Relaxed crystal structures

SrLa4ON4 (I4/m), relaxed in r2SCAN:
{"group": "I4/m", "cell": {"a": 8.377, "c": 5.261}, "sites": [["Sr", "2a", 0, 0, 0], ["La", "8h", 0.1967, 0.3996, 0], ["O", "2b", 0, 0, 0.5], ["N", "8h", 0.1036, 0.6846, 0]]}

SrLa4ON4 (I4/mmm), relaxed in r2SCAN:
{"group": "I4/mmm", "cell": {"a": 3.727, "c": 26.501}, "sites": [["Sr", "2a", 0, 0, 0], ["O", "2b", 0, 0, 0.5], ["N", "4e", 0, 0, 0.1031], ["La", "4e", 0, 0, 0.1987], ["N", "4e", 0, 0, 0.304], ["La", "4e", 0, 0, 0.4]]}

La2AgP2O (C2/m), relaxed in r2SCAN:
{"group": "C2/m", "cell": {"a": 15.294, "b": 4.338, "c": 10.152, "beta": 131.04}, "sites": [["La", "4i", 0.1339, 0, 0.3117], ["La", "4i", 0.1726, 0, 0.7307], ["Ag", "4i", 0.4108, 0, 0.1224], ["P", "4i", 0.1518, 0, 0.0311], ["P", "4i", 0.4539, 0, 0.5498], ["O", "4i", 0.278, 0, 0.6286]]}

KLaSe4 (P4/nbm), relaxed in r2SCAN:
{"group": "P4/nbm", "origin": 2, "cell": {"a": 6.447, "c": 8.408}, "sites": [["K", "2a", 0.25, 0.25, 0], ["La", "2b", 0.25, 0.25, 0.5], ["Se", "8m", 0.1186, 0.8814, 0.2816]]}
